Relaxed structures: P63mc PbI2(0001) [4H polytype] on F-43m BP(110)

4 cells of PbI2(0001) on 5 of BP(110), with [11-20] along [001]; the film is strained by +1.1% and −0.9% in the plane and −0.1% along its normal. The learned potential PET-MAD placed the film on the substrate, for up to three pairs of terminations. DFT then relaxed up to 6 Å on each side of the interface, with the rest of the substrate held and the rest of the film rigid, and the same atoms of each slab alone.

The interface (70 B, 32 I, 70 P and 16 Pb atoms), relaxed in r2SCAN+rVV10:
188
Lattice="0 4.527 0 -16.0052 0 0 0 0 64" pbc="T T F"
P -12.804 1.087 7.238
P -9.603 1.087 7.238
P -6.402 1.087 7.238
P -3.201 1.087 7.238
P 0 1.087 7.238
B -14.404 2.029 7.708
B -11.203 2.029 7.708
B -8.002 2.029 7.708
B -4.801 2.029 7.708
B -1.599 2.029 7.708
B -12.804 0.004 8.956
B -9.603 0.004 8.956
B -6.402 0.004 8.956
B -3.201 0.004 8.956
B 0 0.004 8.956
P -14.405 3.427 8.979
P -11.204 3.427 8.979
P -8.002 3.427 8.979
P -4.801 3.427 8.979
P -1.6 3.427 8.979
P -12.803 1.128 10.576
P -9.602 1.128 10.576
P -6.401 1.128 10.576
P -3.2 1.128 10.576
P 0.001 1.128 10.576
B -14.404 2.262 10.589
B -11.203 2.262 10.589
B -8.002 2.262 10.589
B -4.801 2.262 10.589
B -1.599 2.262 10.589
B -12.804 0 12.183
B -9.603 0 12.183
B -6.402 0 12.183
B -3.201 0 12.183
B 0 0 12.183
P -14.405 3.395 12.183
P -11.204 3.395 12.183
P -8.003 3.395 12.183
P -4.802 3.395 12.183
P -1.601 3.395 12.183
P -12.804 1.132 13.783
P -9.603 1.132 13.783
P -6.402 1.132 13.783
P -3.201 1.132 13.783
P 0 1.132 13.783
B -14.405 2.264 13.783
B -11.204 2.264 13.783
B -8.003 2.264 13.783
B -4.802 2.264 13.783
B -1.601 2.264 13.783
B -12.804 0 15.384
B -9.603 0 15.384
B -6.402 0 15.384
B -3.201 0 15.384
B 0 0 15.384
P -14.405 3.395 15.384
P -11.204 3.395 15.384
P -8.003 3.395 15.384
P -4.802 3.395 15.384
P -1.601 3.395 15.384
P -12.804 1.132 16.984
P -9.603 1.132 16.984
P -6.402 1.132 16.984
P -3.201 1.132 16.984
P 0 1.132 16.984
B -14.405 2.264 16.984
B -11.204 2.264 16.984
B -8.003 2.264 16.984
B -4.802 2.264 16.984
B -1.601 2.264 16.984
B -12.804 0 18.585
B -9.603 0 18.585
B -6.402 0 18.585
B -3.201 0 18.585
B 0 0 18.585
P -14.405 3.395 18.585
P -11.204 3.395 18.585
P -8.003 3.395 18.585
P -4.802 3.395 18.585
P -1.601 3.395 18.585
P -12.804 1.132 20.185
P -9.603 1.132 20.185
P -6.402 1.132 20.185
P -3.201 1.132 20.185
P 0 1.132 20.185
B -14.405 2.264 20.185
B -11.204 2.264 20.185
B -8.003 2.264 20.185
B -4.802 2.264 20.185
B -1.601 2.264 20.185
B -12.804 0 21.786
B -9.603 0 21.786
B -6.402 0 21.786
B -3.201 0 21.786
B 0 0 21.786
P -14.405 3.395 21.786
P -11.204 3.395 21.786
P -8.003 3.395 21.786
P -4.802 3.395 21.786
P -1.601 3.395 21.786
P -12.805 1.135 23.386
P -9.602 1.135 23.386
P -6.402 1.134 23.39
P -3.203 1.135 23.388
P -0.001 1.135 23.386
B -14.405 2.266 23.387
B -11.204 2.266 23.385
B -8.002 2.267 23.391
B -4.803 2.267 23.391
B -1.602 2.266 23.387
P -14.405 3.393 24.996
P -11.203 3.394 24.991
P -8.003 3.394 25.003
P -4.803 3.394 25.003
P -1.601 3.394 24.994
B -12.805 4.521 24.978
B -9.602 4.522 24.98
B -6.403 4.524 24.987
B -3.202 4.522 24.981
B 0 4.522 24.978
P -12.805 1.158 26.592
P -9.605 1.156 26.596
P -6.403 1.158 26.608
P -3.201 1.156 26.599
P 0 1.158 26.594
B -14.405 2.262 26.601
B -11.206 2.259 26.589
B -8.005 2.263 26.611
B -4.801 2.263 26.611
B -1.6 2.259 26.593
B -12.805 4.277 27.852
B -9.607 4.276 27.86
B -6.403 4.278 27.876
B -3.2 4.275 27.863
B -0.001 4.278 27.855
P -14.405 3.338 28.327
P -11.21 3.321 28.315
P -8.009 3.334 28.347
P -4.799 3.332 28.349
P -1.596 3.323 28.32
I -6.501 1.424 31.747
I -14.513 1.395 31.78
I -10.51 3.757 31.86
I -2.558 3.754 31.855
Pb -11.881 1.463 33.713
Pb -3.9 1.46 33.714
Pb -15.874 3.698 33.662
Pb -7.845 3.721 33.653
I -9.207 1.443 35.533
I -1.221 1.419 35.543
I -13.248 3.739 35.571
I -5.245 3.739 35.589
I -14.617 1.457 38.866
I -6.615 1.457 38.866
I -10.616 3.721 38.866
I -2.613 3.721 38.866
Pb -9.267 1.46 40.744
Pb -1.264 1.46 40.744
Pb -13.268 3.723 40.744
Pb -5.265 3.723 40.744
I -11.919 1.458 42.624
I -3.917 1.458 42.624
I -15.92 3.721 42.624
I -7.918 3.721 42.624
I -14.575 1.457 45.918
I -6.573 1.457 45.918
I -10.574 3.721 45.918
I -2.571 3.721 45.918
Pb -11.927 1.457 47.796
Pb -3.925 1.457 47.796
Pb -15.929 3.72 47.796
Pb -7.926 3.72 47.796
I -9.278 1.456 49.675
I -1.275 1.456 49.675
I -13.279 3.72 49.675
I -5.277 3.72 49.675
I -14.644 1.456 53.001
I -6.642 1.456 53.001
I -10.643 3.72 53.001
I -2.64 3.72 53.001
Pb -9.287 1.459 54.874
Pb -1.285 1.459 54.874
Pb -13.289 3.722 54.874
Pb -5.286 3.722 54.874
I -11.935 1.455 56.757
I -3.933 1.455 56.757
I -15.936 3.718 56.757
I -7.934 3.718 56.757

The strained slab of P63mc PbI2(0001) [4H polytype] alone (32 I and 16 Pb atoms), relaxed in r2SCAN+rVV10:
48
Lattice="0 4.527 0 -16.0052 0 0 0 0 38.4" pbc="T T F"
I -14.549 1.462 6.708
I -6.546 1.458 6.709
I -10.547 3.719 6.708
I -2.545 3.72 6.71
Pb -11.899 1.46 8.59
Pb -3.897 1.461 8.592
Pb -15.903 3.729 8.592
Pb -7.899 3.725 8.592
I -9.253 1.459 10.47
I -1.252 1.463 10.469
I -13.255 3.722 10.466
I -5.251 3.722 10.469
I -14.625 1.465 13.801
I -6.622 1.465 13.801
I -10.623 3.728 13.801
I -2.621 3.728 13.801
Pb -9.274 1.467 15.679
Pb -1.272 1.467 15.679
Pb -13.275 3.731 15.679
Pb -5.273 3.731 15.679
I -11.927 1.465 17.559
I -3.924 1.465 17.559
I -15.928 3.729 17.559
I -7.925 3.729 17.559
I -14.583 1.465 20.854
I -6.58 1.465 20.854
I -10.582 3.728 20.854
I -2.579 3.728 20.854
Pb -11.935 1.464 22.731
Pb -3.932 1.464 22.731
Pb -15.936 3.728 22.731
Pb -7.934 3.728 22.731
I -9.286 1.464 24.61
I -1.283 1.464 24.61
I -13.287 3.728 24.61
I -5.284 3.728 24.61
I -14.652 1.464 27.936
I -6.649 1.464 27.936
I -10.651 3.727 27.936
I -2.648 3.727 27.936
Pb -9.295 1.467 29.809
Pb -1.292 1.467 29.809
Pb -13.296 3.73 29.809
Pb -5.293 3.73 29.809
I -11.943 1.463 31.692
I -3.94 1.463 31.692
I -15.944 3.726 31.692
I -7.941 3.726 31.692
